Relaxed surfaces of Ir2Ge3 (R-3c)

Miller indices refer to the conventional cell with roughly a = 6.2 Å, c = 16.7 Å. A slab's termination, or an adsorbate's site, needn't be the most stable one. Unless it was free, the lattice is the bulk crystal's, which may come from another functional.

A (01-12) slab (18 Ge and 12 Ir atoms), relaxed in r2SCAN with the first 10 atoms held:
30
Lattice="6.1526 0 0 0 6.5428 0 0 0 26.3889" pbc="T T F"
Ge 4.149 1.576 11.635
Ge 5.08 4.848 11.635
Ir 0 2.671 12.439
Ir 3.076 5.942 12.439
Ge 0.932 0.568 13.194
Ge 2.145 3.839 13.194
Ir 3.076 1.736 13.95
Ir 0 5.007 13.95
Ge 5.08 2.831 14.754
Ge 4.149 6.102 14.754
Ge 1.798 0.752 7.267
Ge 1.279 4.023 7.267
Ir 0.044 2.125 8.123
Ir 3.033 5.397 8.123
Ge 5.191 0.004 8.643
Ge 4.038 3.276 8.643
Ir 3.099 1.258 9.513
Ir 6.13 4.529 9.513
Ge 1.09 2.327 10.301
Ge 1.986 5.598 10.301
Ge 1.986 2.08 16.088
Ge 1.09 5.352 16.088
Ir 6.13 3.149 16.876
Ir 3.099 6.421 16.876
Ge 5.191 1.131 17.746
Ge 4.038 4.403 17.746
Ir 3.033 2.282 18.266
Ir 0.044 5.553 18.266
Ge 1.798 0.384 19.121
Ge 1.279 3.655 19.121

A (11-23) slab (24 Ge and 16 Ir atoms), relaxed in r2SCAN with the first 18 atoms held:
40
Lattice="6.5428 0 0 2.8928 10.2564 0 0 0 25.0738" pbc="T T F"
Ge 6.732 5.398 10.93
Ge 7.74 8.974 10.93
Ge 5.724 2.076 11.053
Ir 4.629 4.231 11.203
Ir 5.564 7.658 11.186
Ge 4.469 9.812 11.337
Ge 2.452 2.915 11.459
Ge 3.461 6.49 11.459
Ir 5.942 0.169 12.528
Ir 7.9 6.999 12.545
Ge 3.839 0.678 13.614
Ge 4.848 4.253 13.614
Ge 5.724 7.613 13.737
Ir 2.671 2.937 13.871
Ir 4.629 9.767 13.888
Ge 1.576 5.092 14.021
Ge 0.568 1.77 14.144
Ge 2.452 8.451 14.144
Ge 5.99 0.037 8.049
Ge 1.014 3.508 8.522
Ge 4.429 4.518 8.587
Ge 5.371 6.953 8.594
Ir 5.468 2.331 8.652
Ge 2.256 7.256 8.743
Ir 6.928 8.841 8.741
Ge 3.45 0.978 8.86
Ir 4.012 8.899 9.051
Ir 2.324 5.022 9.802
Ir 1.326 1.421 9.894
Ir 5.974 5.747 15.18
Ir 4.976 2.146 15.272
Ir 6.181 8.526 16.023
Ge 3.85 6.19 16.214
Ir 3.264 8.584 16.332
Ge 7.937 10.168 16.331
Ir 1.832 4.837 16.422
Ge 1.929 0.215 16.48
Ge 2.871 2.65 16.486
Ge 6.286 3.66 16.552
Ge 7.852 7.132 17.025

A (10-14) slab (24 Ge and 16 Ir atoms), relaxed in r2SCAN with the first 14 atoms held:
40
Lattice="6.1526 0 0 0 8.9812 0 0 0 26.2587" pbc="T T F"
Ge 1.072 1.052 11.443
Ge 5.08 5.542 11.443
Ir 0 3.372 11.479
Ir 0 7.863 11.479
Ge 4.008 2.521 12.579
Ge 2.145 7.012 12.579
Ir 0 1.67 13.679
Ge 1.072 3.99 13.715
Ir 0 6.161 13.679
Ge 5.08 8.481 13.715
Ge 2.004 0.776 14.703
Ir 3.076 3.096 14.739
Ge 4.149 5.267 14.703
Ir 3.076 7.587 14.739
Ge 5.26 0.477 7.26
Ge 0.892 4.968 7.26
Ir 0.239 2.585 7.406
Ir 5.914 7.075 7.406
Ge 2.211 1.499 8.013
Ge 3.942 5.989 8.013
Ir 2.831 3.896 8.303
Ir 3.322 8.387 8.303
Ge 5.074 3.044 9.281
Ge 1.078 7.535 9.281
Ir 3.058 1.957 10.423
Ir 3.095 6.447 10.423
Ge 1.974 4.31 10.499
Ge 4.179 8.8 10.499
Ge 5.099 2.178 15.872
Ge 1.054 6.669 15.872
Ir 2.769 1.496 17.037
Ge 2.21 3.912 17.002
Ir 3.383 5.987 17.037
Ge 3.942 8.403 17.002
Ir 0.25 2.767 17.776
Ir 5.903 7.257 17.776
Ge 0.785 0.409 17.905
Ge 5.367 4.899 17.905
Ge 4.341 2.122 18.771
Ge 1.811 6.612 18.771

A (11-20) slab (24 Ge and 16 Ir atoms), relaxed in r2SCAN with the first 14 atoms held:
40
Lattice="6.5428 0 0 0.7571 8.9492 0 0 0 25.6936" pbc="T T F"
Ir 5.564 1.482 11.309
Ir 1.357 2.993 11.309
Ir 5.942 5.957 11.309
Ir 1.736 7.467 11.309
Ge 3.461 2.237 12.24
Ge 1.576 5.152 12.381
Ge 6.102 8.272 12.381
Ge 4.848 5.152 13.313
Ge 2.831 8.272 13.313
Ge 0.189 2.237 13.453
Ir 2.293 1.482 14.385
Ir 4.629 2.993 14.385
Ir 2.671 5.957 14.385
Ir 5.007 7.467 14.385
Ge 4.953 5.391 7.25
Ge 2.725 8.033 7.25
Ge 0.189 2.237 7.5
Ir 2.261 1.275 8.174
Ir 4.66 3.2 8.174
Ir 2.733 5.823 8.377
Ir 4.945 7.601 8.377
Ge 0.568 6.712 9.071
Ge 4.557 0.848 9.198
Ge 2.364 3.626 9.198
Ge 1.213 0.676 10.225
Ge 5.708 3.798 10.225
Ge 3.839 6.712 10.357
Ge 0.568 6.712 15.336
Ge 4.485 0.676 15.469
Ge 2.437 3.798 15.469
Ge 1.285 0.848 16.496
Ge 5.636 3.626 16.496
Ge 3.839 6.712 16.622
Ir 6.005 5.823 17.316
Ir 1.674 7.601 17.316
Ir 5.532 1.275 17.519
Ir 1.389 3.2 17.519
Ge 3.461 2.237 18.194
Ge 1.682 5.391 18.444
Ge 5.996 8.033 18.444
